Relaxed structures from a DFT study of Cr on Ga's site at the Ga core of the 90° Shockley partial in GaAs (F-43m)

They can include metastable forms and reference structures, such as a clean host or a free molecule. Learned potentials proposed many of the starting structures, and made any amorphous part.

The defect in the dipole's cell (As288CrGa287, charge +1, net moment 4 μB), relaxed in r2SCAN:
576
Lattice="19.6274 -19.6999 0.0151 21.968 19.6999 -0.0305 0 0 16.0337" pbc="T T T"
As 20.441 -16.823 0.016
Ga 22.731 -15.99 0.021
As 15.681 -13.532 0.012
As 22.625 -13.535 0.012
Ga 18.002 -12.707 0.013
Ga 24.903 -12.672 0.005
As 10.982 -10.255 0.022
As 17.969 -10.247 0.006
Ga 20.288 -9.431 0.004
As 27.201 -6.982 -0.004
Ga 29.506 -6.198 0.016
Ga 8.625 -6.1 0.017
As 29.564 -3.741 0.008
As 8.559 -3.626 0.02
Ga 3.826 -2.867 0.021
Ga 1.125 0.42 0.029
Cr 13.494 0.465 0.028
As 14.262 2.844 0.001
As 35.448 2.825 0.004
As 7.636 2.906 -0.002
Ga 23.461 3.709 -0.013
Ga 37.76 3.71 -0.009
As 16.669 6.131 -0.002
As 30.6 6.104 0.03
As 23.577 6.165 -0.006
Ga 18.974 6.958 -0.008
Ga 25.91 6.98 0
Ga 32.938 6.955 0
As 12.138 9.412 -0.013
As 19.01 9.413 -0.001
As 25.953 9.444 -0.002
Ga 14.434 10.207 0.023
Ga 21.311 10.252 -0.008
Ga 28.281 10.27 0.011
As 21.282 12.711 -0.01
As 28.269 12.742 -0.004
Ga 16.692 13.463 -0.011
Ga 23.587 13.54 -0.011
As 23.486 15.998 -0.019
Ga 18.855 16.798 -0.019
As 3.478 -0.414 0.094
Ga 8.075 0.464 0.094
Ga 30.584 3.618 0.083
As 14.408 12.645 0.066
Ga 31.875 -3.015 0.214
As 32.432 -0.626 0.724
As 34.727 -0.617 1.742
Ga 11.305 0.705 1.766
As 12.24 -3.599 1.883
Ga 14.645 -2.776 1.946
As 28.788 -0.474 1.943
As 14.961 -0.305 1.917
Ga 24.312 0.429 1.924
As 16.988 -16.817 2.013
Ga 19.292 -15.983 2.019
As 19.172 -13.531 2.014
As 26.045 -13.494 1.996
Ga 14.472 -12.747 2.017
Ga 21.476 -12.711 2.013
As 14.467 -10.264 2.009
As 21.44 -10.257 2.005
As 28.305 -10.244 1.99
Ga 30.618 -9.505 2
Ga 9.815 -9.399 2.03
Ga 16.8 -9.43 2.011
Ga 23.74 -9.429 2.006
As 30.608 -7.078 2.005
As 16.839 -6.959 2.007
As 23.769 -6.977 2
As 9.828 -6.906 2.021
Ga 26.072 -6.169 1.997
Ga 12.178 -6.081 1.953
Ga 19.177 -6.149 2.003
As 5.048 -3.661 2.03
As 19.299 -3.69 2.001
As 26.165 -3.713 1.991
Ga 35.11 -3.037 2.007
Ga 21.636 -2.858 1.991
Ga 28.47 -2.931 2.008
As 21.953 -0.41 1.969
Ga 17.342 0.421 1.958
Ga 39.282 0.431 1.973
As 4.248 2.875 2.009
As 17.677 2.863 1.989
As 24.626 2.874 1.979
As 10.908 3.064 1.963
Ga 34.156 3.572 2.008
Ga 19.994 3.694 1.987
Ga 27.002 3.669 1.993
Ga 6.493 3.771 1.988
Ga 13.227 3.792 1.983
As 20.113 6.148 1.996
As 27.083 6.138 1.997
As 34.101 6.072 1.995
As 13.264 6.219 2
Ga 29.433 6.94 2.039
Ga 8.697 7.03 1.954
Ga 15.568 6.974 2.005
Ga 22.425 6.985 1.996
As 15.579 9.411 2.021
As 22.47 9.444 1.998
As 29.461 9.428 2.015
Ga 17.87 10.234 2.004
Ga 24.787 10.272 1.999
As 17.835 12.683 2.004
As 24.77 12.735 1.995
Ga 20.12 13.521 1.995
Ga 27.091 13.574 2.002
As 20.013 15.975 1.984
Ga 22.294 16.815 1.982
As 21.973 19.273 1.988
Ga 32.894 -6.302 2.113
Ga 7.373 -2.786 2.06
Ga 4.698 0.433 2.065
As 31.707 2.772 2.136
As 32.857 -3.871 2.238
As 7.119 -0.322 2.206
Ga 31.033 0.397 2.45
Ga 11.147 -2.827 3.938
As 11.756 -0.422 3.855
As 38.085 -0.431 3.916
Ga 27.64 0.405 3.896
Ga 35.699 0.414 3.88
As 20.445 -16.824 4.021
Ga 22.734 -15.992 4.03
As 15.678 -13.544 4.016
As 22.619 -13.542 4.018
Ga 18 -12.717 4.015
Ga 24.906 -12.713 4.017
As 10.982 -10.266 4.027
As 17.972 -10.258 4.008
As 24.864 -10.269 4.009
Ga 27.157 -9.468 4
Ga 13.307 -9.398 4.008
Ga 20.29 -9.439 4.008
As 20.327 -6.981 4.001
As 27.158 -7.036 4.002
As 13.326 -6.909 3.989
Ga 29.469 -6.332 4.008
Ga 22.64 -6.151 4.001
Ga 15.674 -6.095 3.998
Ga 8.668 -6.027 4.034
As 29.462 -3.917 3.997
As 36.242 -3.769 4.03
As 22.757 -3.696 3.991
As 15.761 -3.616 3.994
As 8.679 -3.518 4.045
Ga 3.798 -2.874 4.021
Ga 25.071 -2.873 3.99
Ga 18.147 -2.843 3.995
As 3.477 -0.417 4.015
As 18.43 -0.395 4.002
As 25.339 -0.42 3.961
Ga 1.148 0.423 3.993
Ga 20.809 0.423 3.979
As 28.144 2.828 4.02
As 14.273 2.883 3.987
As 21.13 2.869 3.987
As 35.419 2.856 3.996
As 7.555 3.006 4.022
Ga 16.576 3.69 3.999
Ga 23.469 3.7 3.984
Ga 37.758 3.698 3.98
Ga 9.807 3.87 4.018
As 16.676 6.142 4.01
As 23.585 6.162 3.994
As 9.831 6.282 3.968
Ga 32.94 6.94 4.009
Ga 12.137 7.02 4.006
Ga 18.977 6.962 4.002
Ga 25.918 6.983 3.998
As 12.132 9.446 4.007
As 19.011 9.414 4.004
As 25.965 9.453 3.999
Ga 14.442 10.195 4.035
Ga 21.309 10.251 4.003
Ga 28.297 10.292 4.011
As 21.277 12.707 3.999
As 28.302 12.776 4.003
Ga 16.693 13.481 4.016
Ga 23.579 13.533 3.996
As 23.468 15.989 3.988
Ga 18.858 16.817 3.98
Ga 14.07 0.42 4.051
Ga 30.567 3.609 4.131
As 30.594 6.096 4.072
As 14.426 12.623 4.076
Ga 31.671 -3.042 4.241
Ga 8.076 0.625 4.336
As 31.153 -0.638 4.769
Ga 10.274 0.625 5.449
As 28.847 -0.621 5.756
As 34.785 -0.48 5.929
Ga 39.263 0.419 5.929
As 10.935 2.948 5.944
As 16.964 -16.826 6.018
Ga 19.275 -15.996 6.024
As 19.162 -13.541 6.022
As 26.037 -13.494 6.038
Ga 14.51 -12.707 6.021
Ga 21.468 -12.721 6.023
As 21.431 -10.266 6.016
As 14.487 -10.239 6.007
As 28.303 -10.236 6.011
Ga 30.611 -9.48 6.03
Ga 9.816 -9.405 6.032
Ga 16.815 -9.419 6.006
Ga 23.731 -9.439 6.011
As 30.606 -7.051 6.036
As 16.85 -6.955 5.989
As 23.755 -6.99 6.007
As 9.827 -6.914 6.034
Ga 26.058 -6.196 6.007
Ga 12.174 -6.072 6.016
Ga 19.185 -6.147 5.999
As 26.126 -3.751 6.004
As 4.998 -3.705 6.022
As 19.308 -3.691 5.985
As 12.228 -3.584 6.02
Ga 28.426 -3.026 5.982
Ga 21.644 -2.859 5.992
Ga 35.085 -2.945 6.017
Ga 7.299 -2.818 6.033
Ga 14.639 -2.786 6.039
As 21.951 -0.411 5.977
Ga 24.28 0.44 5.975
As 4.223 2.877 6.029
As 17.69 2.865 6.004
As 24.606 2.883 5.997
Ga 13.225 3.741 5.996
Ga 20.007 3.689 5.995
Ga 26.967 3.696 5.995
Ga 34.237 3.687 6.039
Ga 6.478 3.767 6.047
As 20.119 6.147 6.004
As 34.155 6.15 6.012
As 13.254 6.18 5.998
As 27.071 6.157 6.01
Ga 8.693 7.033 5.989
Ga 15.556 6.967 6.018
Ga 22.431 6.976 6
Ga 29.416 6.967 6.048
As 15.576 9.406 6.037
As 22.468 9.434 6.004
As 29.454 9.444 6.023
Ga 17.872 10.224 6.009
Ga 24.783 10.254 6.004
As 17.844 12.669 6.008
As 24.752 12.713 6
Ga 20.122 13.53 6.001
Ga 27.066 13.54 6.002
As 20.014 15.988 5.989
Ga 22.297 16.826 5.991
As 21.994 19.287 5.967
Ga 32.903 -6.289 6.09
As 6.746 -0.406 6.118
Ga 4.468 0.416 6.072
Ga 17.323 0.42 6.051
As 32.871 -3.855 6.17
As 14.935 -0.336 6.185
As 31.908 2.823 6.151
Ga 32.555 0.441 6.458
As 10.171 -0.4 7.702
Ga 10.814 -2.791 7.927
As 25.489 -0.416 7.92
Ga 27.887 0.419 7.889
Ga 35.941 0.389 7.885
As 20.427 -16.826 8.035
Ga 22.713 -15.992 8.039
As 15.682 -13.535 8.029
As 22.619 -13.535 8.031
Ga 18.003 -12.709 8.028
Ga 24.898 -12.672 8.028
As 10.981 -10.259 8.04
As 17.969 -10.247 8.017
As 24.876 -10.229 8.02
Ga 13.315 -9.426 8.016
Ga 20.289 -9.432 8.018
Ga 27.176 -9.419 8.012
As 13.358 -6.953 7.993
As 20.323 -6.972 8.01
As 27.199 -6.975 8.016
Ga 29.507 -6.199 8.034
Ga 8.594 -6.127 8.038
Ga 15.706 -6.147 8.004
Ga 22.639 -6.147 8.011
As 36.235 -3.793 8.005
As 8.503 -3.669 8.042
As 15.834 -3.692 7.988
As 22.759 -3.687 8.001
As 29.564 -3.741 8.026
Ga 3.811 -2.869 8.039
Ga 18.193 -2.87 7.999
Ga 25.078 -2.858 8
As 18.541 -0.427 7.987
As 38.242 -0.435 7.972
Ga 1.11 0.417 8.049
Ga 20.856 0.423 7.98
As 35.449 2.824 8.022
As 7.624 2.882 8.016
As 21.137 2.872 8.002
As 28.177 2.857 7.978
As 14.36 3.009 8.012
Ga 23.467 3.709 8.003
Ga 37.762 3.708 8.008
Ga 9.86 3.79 7.956
Ga 16.644 3.756 8.01
As 30.598 6.102 8.046
As 9.834 6.221 7.975
As 16.711 6.189 8.019
As 23.578 6.163 8.01
Ga 12.133 6.993 8
Ga 19.005 6.994 8.011
Ga 25.908 6.974 8.016
Ga 32.937 6.952 8.017
As 12.134 9.42 8.006
As 19.025 9.439 8.017
As 25.946 9.435 8.015
Ga 14.432 10.21 8.042
Ga 21.322 10.265 8.009
Ga 28.271 10.255 8.028
As 21.284 12.72 8.007
As 28.246 12.72 8.014
Ga 16.693 13.466 8.006
Ga 23.586 13.542 8.006
As 23.476 15.997 7.999
Ga 18.858 16.8 7.998
As 3.451 -0.418 8.112
Ga 7.887 0.401 8.107
Ga 30.582 3.617 8.099
As 14.408 12.648 8.084
Ga 31.876 -3.016 8.231
Ga 13.878 0.629 8.255
As 32.434 -0.626 8.741
Ga 11.648 0.62 9.324
As 34.729 -0.617 9.759
As 12.247 -3.574 9.871
Ga 24.324 0.43 9.938
As 10.972 2.94 9.925
As 16.986 -16.818 10.035
Ga 19.288 -15.983 10.041
As 19.17 -13.53 10.033
As 26.042 -13.503 10.015
Ga 14.472 -12.75 10.034
Ga 21.474 -12.71 10.033
As 14.469 -10.268 10.026
As 21.437 -10.255 10.023
As 28.302 -10.243 10.008
Ga 30.615 -9.505 10.022
Ga 9.817 -9.396 10.047
Ga 16.803 -9.438 10.025
Ga 23.737 -9.425 10.024
As 30.608 -7.079 10.025
As 16.845 -6.971 10.021
As 23.765 -6.973 10.017
As 9.832 -6.904 10.033
Ga 19.18 -6.154 10.017
Ga 26.069 -6.163 10.016
Ga 12.181 -6.059 9.96
As 5.027 -3.674 10.049
As 19.31 -3.695 10.014
As 26.161 -3.708 10.009
Ga 35.11 -3.036 10.025
Ga 21.644 -2.856 10.005
Ga 28.467 -2.93 10.025
Ga 14.692 -2.816 9.97
As 28.782 -0.472 9.958
As 15.225 -0.408 10.002
As 21.973 -0.409 9.982
Ga 17.511 0.412 10.014
Ga 39.288 0.431 10
As 4.234 2.872 10.026
As 17.716 2.869 10.01
As 24.629 2.876 9.998
Ga 34.156 3.571 10.026
Ga 20.018 3.7 10.011
Ga 27.003 3.671 10.011
Ga 6.483 3.756 9.988
Ga 13.214 3.829 9.99
As 27.084 6.139 10.015
As 34.101 6.071 10.013
As 13.272 6.244 10.018
As 20.127 6.155 10.014
Ga 8.693 7.03 9.967
Ga 15.577 6.99 10.023
Ga 22.434 6.988 10.015
As 15.584 9.424 10.04
As 22.472 9.446 10.016
As 29.462 9.428 10.032
Ga 17.874 10.243 10.022
Ga 24.787 10.27 10.018
As 17.837 12.69 10.023
As 24.763 12.731 10.014
Ga 20.123 13.525 10.014
Ga 27.081 13.564 10.021
As 20.014 15.979 10.004
Ga 22.294 16.818 10.005
As 21.982 19.276 10.024
Ga 32.894 -6.301 10.131
Ga 7.346 -2.803 10.088
Ga 4.645 0.425 10.103
Ga 29.433 6.941 10.057
As 7.024 -0.35 10.247
As 31.705 2.771 10.153
As 32.857 -3.871 10.256
Ga 31.029 0.397 10.465
As 11.796 -0.371 11.63
Ga 11.194 -2.755 11.929
As 38.084 -0.431 11.937
Ga 27.639 0.407 11.916
Ga 35.698 0.415 11.898
Ga 9.845 3.833 11.93
As 20.446 -16.824 12.045
Ga 22.735 -15.992 12.049
As 15.677 -13.544 12.035
As 22.619 -13.542 12.038
Ga 17.999 -12.716 12.034
Ga 24.906 -12.714 12.03
As 10.982 -10.265 12.044
As 17.97 -10.257 12.029
As 24.863 -10.269 12.026
Ga 27.156 -9.467 12.016
Ga 13.306 -9.395 12.02
Ga 20.289 -9.437 12.027
As 20.325 -6.98 12.021
As 27.156 -7.035 12.02
As 13.33 -6.907 11.995
Ga 29.467 -6.331 12.027
Ga 15.686 -6.119 12.02
Ga 22.638 -6.148 12.019
Ga 8.679 -6.012 12.043
As 29.459 -3.916 12.014
As 36.242 -3.769 12.049
As 15.792 -3.656 12.012
As 22.755 -3.693 12.012
As 8.71 -3.502 12.046
Ga 3.801 -2.876 12.046
Ga 18.169 -2.853 12.013
Ga 25.07 -2.869 12.01
As 25.337 -0.417 11.985
Ga 1.157 0.423 12.039
Ga 14.107 0.371 11.996
Ga 20.874 0.421 12.018
As 28.143 2.829 12.038
As 14.289 2.856 11.961
As 21.143 2.872 12.015
As 35.418 2.856 12.014
As 7.577 2.995 12.015
Ga 16.578 3.684 12.006
Ga 23.477 3.705 12.008
Ga 37.757 3.698 12
As 16.681 6.138 12.022
As 23.59 6.165 12.015
As 9.841 6.255 11.96
Ga 32.939 6.941 12.026
Ga 12.14 7.013 12.021
Ga 18.98 6.963 12.016
Ga 25.922 6.987 12.017
As 12.132 9.441 12.03
As 19.013 9.414 12.021
As 25.969 9.457 12.018
Ga 21.311 10.252 12.02
Ga 28.301 10.298 12.027
As 21.279 12.708 12.018
As 28.311 12.783 12.017
Ga 16.692 13.48 12.035
Ga 23.581 13.535 12.016
As 23.47 15.99 12.01
Ga 18.858 16.817 12
As 3.491 -0.417 12.082
As 18.532 -0.412 12.054
Ga 30.566 3.61 12.148
As 30.594 6.097 12.09
Ga 14.441 10.194 12.053
As 14.425 12.623 12.095
Ga 31.669 -3.042 12.258
Ga 8.073 0.607 12.314
As 31.151 -0.638 12.785
Ga 10.358 0.672 13.264
As 28.846 -0.621 13.775
As 34.78 -0.481 13.944
As 10.934 2.973 13.915
As 16.965 -16.825 14.038
Ga 19.277 -15.994 14.044
As 19.162 -13.539 14.042
As 26.047 -13.494 14.048
Ga 14.509 -12.704 14.038
Ga 21.468 -12.719 14.041
As 21.43 -10.264 14.034
As 14.485 -10.236 14.023
As 28.308 -10.246 14.02
Ga 30.612 -9.481 14.047
Ga 9.819 -9.398 14.048
Ga 16.815 -9.42 14.031
Ga 23.73 -9.438 14.027
As 16.851 -6.958 14.02
As 23.753 -6.989 14.025
As 9.838 -6.903 14.043
Ga 26.057 -6.196 14.025
Ga 12.184 -6.061 14.017
Ga 19.185 -6.148 14.023
As 26.124 -3.751 14.022
As 5.026 -3.692 14.04
As 19.31 -3.693 14.016
As 12.254 -3.575 14.008
Ga 28.424 -3.025 13.999
Ga 21.645 -2.86 14.018
Ga 35.082 -2.945 14.034
Ga 7.342 -2.823 14.038
Ga 14.664 -2.773 14.025
As 21.967 -0.413 14.028
Ga 17.327 0.406 14.038
Ga 24.29 0.441 14.01
Ga 39.259 0.42 13.952
As 4.247 2.88 14.044
As 17.675 2.853 14.017
As 24.611 2.885 14.021
Ga 13.241 3.695 13.979
Ga 19.994 3.687 14.016
Ga 26.969 3.699 14.016
Ga 6.501 3.769 14.036
As 13.263 6.149 14.011
As 20.114 6.144 14.021
As 27.074 6.16 14.029
As 34.155 6.151 14.029
Ga 8.705 7.02 13.982
Ga 15.555 6.956 14.027
Ga 22.428 6.977 14.019
As 22.469 9.435 14.022
As 29.458 9.45 14.04
Ga 17.87 10.217 14.026
Ga 24.786 10.26 14.022
As 17.843 12.664 14.026
As 24.762 12.72 14.018
Ga 20.121 13.527 14.019
Ga 27.08 13.551 14.017
As 20.014 15.986 14.008
Ga 22.297 16.825 14.012
As 21.988 19.285 13.995
As 30.606 -7.052 14.053
Ga 32.901 -6.29 14.107
As 14.95 -0.324 14.141
Ga 4.545 0.426 14.119
Ga 34.235 3.689 14.056
Ga 29.418 6.971 14.066
As 15.575 9.397 14.053
As 32.869 -3.856 14.187
As 6.864 -0.399 14.183
As 31.907 2.823 14.167
Ga 32.552 0.442 14.474
As 10.598 -0.321 15.68
As 25.496 -0.418 15.949
Ga 27.892 0.419 15.91
Ga 35.934 0.39 15.9
Ga 9.857 3.815 15.931
As 24.878 -10.23 16.033
Ga 13.315 -9.419 16.032
Ga 27.18 -9.427 16.023
As 20.323 -6.972 16.032
As 13.355 -6.944 16.007
Ga 15.699 -6.129 16.027
Ga 22.64 -6.149 16.031
As 36.233 -3.795 16.021
As 15.815 -3.667 16.012
As 22.76 -3.689 16.025
Ga 18.178 -2.864 16.022
Ga 25.079 -2.86 16.021
Ga 10.901 -2.789 15.953
As 18.49 -0.419 16.017
As 38.232 -0.438 15.986
Ga 20.822 0.422 16.012
As 21.126 2.87 16.021
As 28.18 2.857 15.996
Ga 16.56 3.677 16.019
As 9.844 6.236 15.986
Ga 12.149 6.983 16.008
